Relaxed surfaces of Rh2MnO4 (P2/m)

Miller indices refer to the conventional cell with roughly a = 5.3 Å, b = 3.1 Å, c = 5.0 Å, beta = 110.6°. A slab's termination, or an adsorbate's site, needn't be the most stable one. Unless it was free, the lattice is the bulk crystal's, which may come from another functional.

A (001) slab (6 Mn, 24 O and 12 Rh atoms), relaxed in r2SCAN+U:
42
Lattice="5.2271 0 0 0 6.2344 0 0 0 28.9574" pbc="T T F"
Mn 4.345 1.559 7.521
O 3.457 0.045 8.538
O 0.863 1.559 8.491
O 3.457 3.072 8.538
O 0.89 4.676 8.577
Rh 2.617 1.559 9.645
Rh 0.017 3.144 9.559
Rh 2.617 4.676 9.579
Rh 0.017 6.208 9.559
O 4.424 1.559 10.616
O 4.462 4.676 10.617
O 1.717 3.144 10.684
O 1.717 6.207 10.684
Mn 0.758 1.559 12.038
Mn 0.805 4.676 12.048
O 5.063 0.002 13.395
O 2.382 1.559 13.438
O 5.063 3.115 13.395
O 2.39 4.676 13.446
Rh 1.566 0.001 14.479
Rh 4.179 1.559 14.479
Rh 1.566 3.116 14.479
Rh 4.179 4.676 14.479
O 0.75 1.559 15.52
O 0.742 4.676 15.512
O 3.296 0.002 15.564
O 3.296 3.115 15.564
Mn 2.374 1.559 16.92
Mn 2.327 4.676 16.91
O 3.935 1.559 18.342
O 1.415 3.144 18.274
O 3.897 4.676 18.341
O 1.415 6.207 18.274
Rh 0.515 1.559 19.313
Rh 3.115 3.144 19.399
Rh 0.515 4.676 19.379
Rh 3.115 6.208 19.399
O 4.902 0.045 20.42
O 4.902 3.072 20.42
O 2.242 4.676 20.381
O 2.269 1.559 20.467
Mn 4.014 1.559 21.437

A (001) slab (6 Mn, 24 O and 12 Rh atoms, net moment 1.8 μB), relaxed in r2SCAN+U with the first 14 atoms held:
42
Lattice="5.2271 0 0 0 6.2344 0 0 0 27.6062" pbc="T T F"
Mn 0.783 1.559 12.042
Mn 0.783 4.676 12.042
O 5.064 0 13.394
O 2.386 1.559 13.443
O 5.064 3.117 13.394
O 2.386 4.676 13.443
Rh 1.566 0 14.479
Rh 4.179 1.559 14.479
Rh 1.566 3.117 14.479
Rh 4.179 4.676 14.479
O 0.746 1.559 15.515
O 0.746 4.676 15.515
O 3.295 0 15.564
O 3.295 3.117 15.564
Mn 4.43 1.559 7.178
Mn 4.429 4.676 7.178
O 3.487 0 8.47
O 0.849 1.559 8.515
O 3.487 3.117 8.47
O 0.849 4.676 8.515
Rh 0.011 0 9.555
Rh 2.618 1.559 9.586
Rh 0.011 3.117 9.555
Rh 2.618 4.676 9.586
O 4.435 1.559 10.601
O 4.435 4.676 10.601
O 1.714 0 10.666
O 1.714 3.117 10.666
Mn 2.337 1.559 16.947
Mn 2.332 4.676 16.946
O 1.487 3.119 18.254
O 1.487 6.233 18.254
O 3.959 1.559 18.359
O 3.957 4.676 18.357
Rh 3.181 0 19.44
Rh 0.542 1.559 19.363
Rh 3.181 3.117 19.44
Rh 0.538 4.676 19.363
O 4.959 0.002 20.323
O 2.282 1.559 20.289
O 4.959 3.116 20.323
O 2.278 4.676 20.285

A (10-2) slab (10 Mn, 40 O and 20 Rh atoms), relaxed in r2SCAN+U:
70
Lattice="6.2344 0 0 -3.1172 10.1363 0 0 0 26.9032" pbc="T T F"
Rh 1.559 2.295 7.73
O 0.181 0.908 7.822
O 2.936 0.908 7.822
O -1.559 5.704 7.934
O 1.559 5.746 8.008
Rh -0.007 4.512 8.297
Rh 3.124 4.512 8.297
Mn -1.559 9.617 8.428
Mn 4.676 1.26 8.534
O 4.676 3.274 8.931
O 1.559 3.508 9.113
O -0.071 8.051 9.136
O 3.189 8.051 9.136
Rh 1.559 6.851 9.627
Rh -1.559 6.784 9.688
O 0.033 5.547 10.275
O 3.085 5.547 10.275
O 1.559 0.257 10.428
O 4.676 0.255 10.35
Mn 4.676 4.129 10.902
Rh -0.005 9.144 10.854
Rh 3.122 9.144 10.854
Mn 1.559 4.298 11.085
O -1.559 7.954 11.426
O 1.559 7.954 11.393
O 0.01 2.616 11.664
O 3.107 2.616 11.664
Rh 4.676 1.315 12.129
Rh 1.559 1.311 12.177
O 0.017 10.133 12.656
O 3.101 10.133 12.656
O 4.676 4.831 12.936
O 1.559 4.866 13.034
Rh 0 3.614 13.452
Rh 3.117 3.614 13.452
Mn -1.559 8.683 13.452
Mn 1.559 8.683 13.452
O 4.676 2.363 13.869
O 1.559 2.398 13.967
O 0.017 7.232 14.247
O 3.101 7.232 14.247
Rh -1.559 5.918 14.726
Rh 1.559 5.914 14.774
O -0.01 4.613 15.24
O 3.127 4.613 15.24
O -1.559 9.411 15.478
O 1.559 9.411 15.51
Mn 4.676 2.931 15.818
Mn 1.559 3.1 16.001
Rh -0.005 8.222 16.049
Rh 3.122 8.222 16.049
O -1.559 6.972 16.476
O -0.033 1.682 16.628
O 3.15 1.682 16.628
O 1.559 6.974 16.553
Rh 1.559 0.445 17.215
Rh 4.676 0.378 17.276
O 4.676 3.721 17.79
O -0.071 9.314 17.767
O 3.189 9.314 17.767
O 1.559 3.955 17.972
Mn 1.559 5.969 18.369
Mn -1.559 7.748 18.475
Rh 0.007 2.717 18.606
Rh 3.11 2.717 18.606
O 4.676 1.483 18.895
O 1.559 1.525 18.97
O -0.181 6.32 19.081
O 3.299 6.32 19.081
Rh 4.676 4.934 19.173
